Relaxed crystal structures

CuP (F-43m), relaxed in r2SCAN:
{"group": "F-43m", "cell": {"a": 5.156}, "sites": [["Cu", "4a", 0, 0, 0], ["P", "4c", 0.25, 0.25, 0.25]]}

AgP (F-43m), relaxed in r2SCAN:
{"group": "F-43m", "cell": {"a": 5.587}, "sites": [["Ag", "4a", 0, 0, 0], ["P", "4c", 0.25, 0.25, 0.25]]}

AlP (F-43m), relaxed in HSEsol:
{"group": "F-43m", "cell": {"a": 5.454}, "sites": [["Al", "4a", 0, 0, 0], ["P", "4c", 0.25, 0.25, 0.25]]}
